Relaxed crystal structures

Zn2PtCl8 (P-3), relaxed in rev-vdW-DF2:
{"group": "P-3", "cell": {"a": 6.129, "c": 8.392}, "sites": [["Pt", "1a", 0, 0, 0], ["Zn", "2d", "1/3", "2/3", 0.2644], ["Cl", "2d", "1/3", "2/3", 0.5207], ["Cl", "6g", 0.322, 0.2979, 0.1652]]}

ZnCl2 (R-3m), relaxed in rev-vdW-DF2:
{"group": "R-3m", "cell": {"a": 3.562, "c": 17.47}, "sites": [["Zn", "3a", 0, 0, 0], ["Cl", "6c", 0, 0, 0.2548]]}

Zn3WCl12 (P-31m), relaxed in rev-vdW-DF2:
{"group": "P-31m", "cell": {"a": 6.149, "c": 11.363}, "sites": [["Zn", "1a", 0, 0, 0], ["Zn", "2c", "1/3", "2/3", 0], ["W", "1b", 0, 0, 0.5], ["Cl", "6k", 0.3062, 0, 0.3832], ["Cl", "6k", 0.3337, 0, 0.8789]]}

PbZn4Cl12 (P312), relaxed in rev-vdW-DF2:
{"group": "P312", "cell": {"a": 6.237, "c": 11.73}, "sites": [["Zn", "1a", 0, 0, 0], ["Zn", "1c", "1/3", "2/3", 0], ["Zn", "1e", "2/3", "1/3", 0], ["Pb", "1b", 0, 0, 0.5], ["Zn", "1d", "1/3", "2/3", 0.5], ["Cl", "6l", -0.0003, 0.3334, 0.1157], ["Cl", "6l", 0.016, 0.3466, 0.6245]]}

PbMgZn3Cl12 (P312), relaxed in rev-vdW-DF2:
{"group": "P312", "cell": {"a": 6.26, "c": 11.742}, "sites": [["Zn", "1a", 0, 0, 0], ["Zn", "1c", "1/3", "2/3", 0], ["Zn", "1e", "2/3", "1/3", 0], ["Pb", "1b", 0, 0, 0.5], ["Mg", "1d", "1/3", "2/3", 0.5], ["Cl", "6l", -0.0003, 0.3335, 0.1151], ["Cl", "6l", 0.0136, 0.3427, 0.6255]]}

Li2PbZn3Cl12 (P-31m), relaxed in rev-vdW-DF2:
{"group": "P-31m", "cell": {"a": 6.26, "c": 11.684}, "sites": [["Zn", "1a", 0, 0, 0], ["Zn", "2c", "1/3", "2/3", 0], ["Pb", "1b", 0, 0, 0.5], ["Li", "2d", "1/3", "2/3", 0.5], ["Cl", "6k", 0.3336, 0, 0.1157], ["Cl", "6k", 0.3378, 0, 0.6245]]}

Na2PbZn3Cl12 (P-31m), relaxed in rev-vdW-DF2:
{"group": "P-31m", "cell": {"a": 6.43, "c": 11.782}, "sites": [["Zn", "1a", 0, 0, 0], ["Zn", "2c", "1/3", "2/3", 0], ["Pb", "1b", 0, 0, 0.5], ["Na", "2d", "1/3", "2/3", 0.5], ["Cl", "6k", 0.334, 0, 0.1115], ["Cl", "6k", 0.3179, 0, 0.6323]]}

Na2Zn3PdCl12 (P-31m), relaxed in rev-vdW-DF2:
{"group": "P-31m", "cell": {"a": 6.353, "c": 11.646}, "sites": [["Zn", "1a", 0, 0, 0], ["Zn", "2c", "1/3", "2/3", 0], ["Pd", "1b", 0, 0, 0.5], ["Na", "2d", "1/3", "2/3", 0.5], ["Cl", "6k", 0.3343, 0, 0.1143], ["Cl", "6k", 0.2919, 0, 0.6236]]}

Li2PbZn3Cl12 (P-31m), relaxed in r2SCAN:
{"group": "P-31m", "cell": {"a": 6.261, "c": 12.261}, "sites": [["Zn", "1a", 0, 0, 0], ["Zn", "2c", "1/3", "2/3", 0], ["Pb", "1b", 0, 0, 0.5], ["Li", "2d", "1/3", "2/3", 0.5], ["Cl", "6k", 0.3335, 0, 0.1091], ["Cl", "6k", 0.3339, 0, 0.6179]]}

Li2PbZn3Cl12 (P2/m), relaxed in rev-vdW-DF2:
{"group": "P2/m", "cell": {"a": 6.521, "b": 11.034, "c": 12.021, "beta": 88.88}, "sites": [["Pb", "1c", 0, 0, 0.5], ["Pb", "1h", 0.5, 0.5, 0.5], ["Li", "2k", 0, 0.3337, 0.5], ["Li", "2l", 0.5, 0.1648, 0.5], ["Cl", "2m", 0.3292, 0, 0.6179], ["Cl", "4o", 0.3319, 0.3318, 0.6192], ["Cl", "4o", 0.8291, 0.167, 0.6184], ["Cl", "2n", 0.826, 0.5, 0.6179], ["Zn", "2m", 0.6914, 0, 0.0735], ["Zn", "4o", 0.6919, 0.3337, 0.0731], ["Cl", "2m", 0.3467, 0, 0.1178], ["Cl", "4o", 0.3472, 0.3336, 0.118], ["Cl", "4o", 0.8612, 0.167, 0.1358], ["Cl", "2n", 0.8635, 0.5, 0.1354]]}

Li2PbZn3Cl12 (P21/c), relaxed in rev-vdW-DF2:
{"group": "P2_1/a", "cell": {"a": 6.44, "b": 22.537, "c": 12.091, "beta": 90.74}, "sites": [["Pb", "4e", 0.7495, 0.125, 0.5015], ["Li", "4e", 0.7467, 0.2914, 0.5018], ["Li", "4e", 0.75, 0.9586, 0.4998], ["Cl", "4e", 0.0854, 0.1243, 0.6186], ["Cl", "4e", 0.0818, 0.2925, 0.6194], ["Cl", "4e", 0.0858, 0.4576, 0.6185], ["Cl", "4e", 0.0866, 0.6256, 0.617], ["Cl", "4e", 0.0901, 0.7917, 0.6155], ["Cl", "4e", 0.0861, 0.9582, 0.6164], ["Zn", "4e", 0.8989, 0.0459, 0.0759], ["Zn", "4e", 0.8996, 0.3797, 0.0756], ["Zn", "4e", 0.8943, 0.7125, 0.0742], ["Cl", "4e", 0.0753, 0.9593, 0.115], ["Cl", "4e", 0.0779, 0.2935, 0.1164], ["Cl", "4e", 0.0734, 0.6264, 0.115], ["Cl", "4e", 0.0705, 0.1278, 0.1395], ["Cl", "4e", 0.0686, 0.4621, 0.1383], ["Cl", "4e", 0.0646, 0.7945, 0.1376]]}
